Computed properties of Rb2NaFeH6 (P-3m1)

This crystal was built from Rb2NaMnH6 (P-3m1; itself a constructed crystal) by replacing Mn by Fe.

Structure relaxed by PBEsol in the program VASP. Also run on that structure: r2SCAN (Quantum ESPRESSO). Relaxed separately: the machine-learned potential SevenNet-0.

Computing times, on virtual CPUs of a shared Intel Xeon server
Method | k-points | One run
PBEsol (VASP) | 7×7×6 | not given
r2SCAN (Quantum ESPRESSO) | 7×7×6 | 7.8 min on 12 CPUs
SevenNet-0 | n/a | under 1 s on 1 CPU
PBEsol+DMFT (w2dynamics) | 6×6×6 | not given
One run is the wall time to compute the 10-atom cell from scratch, at fixed geometry with those k-points, plus any analysis of its bands, orbitals and charges, which differs between methods. DMFT's k-points and times are for primitive cells, which can have fewer atoms, and one run covers its bands and all the iterations of its loop.

The density of states is a broadened average over interpolated bands, and can be 20% or more from the value at the Fermi level itself. The spins were started parallel, and another order may lie lower.

The crystal is trigonal (P-3m1). Its primitive cell in JSON:
{"lattice_angstrom": [[5.9126, 0.0, 0.0], [-2.9563, 5.1205, 0.0], [0.0, 0.0, 5.5382]], "species": ["H", "H", "H", "H", "H", "H", "Na", "Fe", "Rb", "Rb"], "fractional": [[0.2573, 0.1286, 0.6661], [0.7427, 0.8714, 0.3339], [0.8714, 0.1286, 0.6661], [0.1286, 0.8714, 0.3339], [0.8714, 0.7427, 0.6661], [0.1286, 0.2573, 0.3339], [0.0, 0.0, 0.0], [0.0, 0.0, 0.5], [0.6667, 0.3333, 0.3271], [0.3333, 0.6667, 0.6729]]}

Property | Method and value
Formation energy (eV/atom) | PBEsol gives −0.161, SevenNet-0 gives −0.210
Spin moment per atom (μB) | PBEsol gives 0.10, r2SCAN gives 0.10
Volume per atom (Å³) | PBEsol gives 16.77, SevenNet-0 gives 16.11
Bulk modulus (GPa) | SevenNet-0 gives 14
Density of states at E_F (states/eV per atom) | PBEsol gives 0.69, r2SCAN gives 0.51
Highest phonon at Γ (cm⁻¹) | SevenNet-0 gives 1389

It has no band gap in PBEsol, and the states at the Fermi level are mainly Fe d. The hybrid HSE06 in the program VASP has no result, as it failed a test of convergence. Dynamical mean-field theory (PBEsol+DMFT in w2dynamics; U = 6.6 eV and J = 0.82 eV on Fe d) describes the paramagnet at 600 K. Such results depend on U and J, and a gap is typically 0.6 eV off. The paramagnet is an insulator, whose states are 97% Fe d just below the gap and 95% just above. It has a gap of about 0.6 eV and unscreened d moments of up to 1.1 μB.

At 0 K, PBEsol finds a vibration that is very soft or unstable.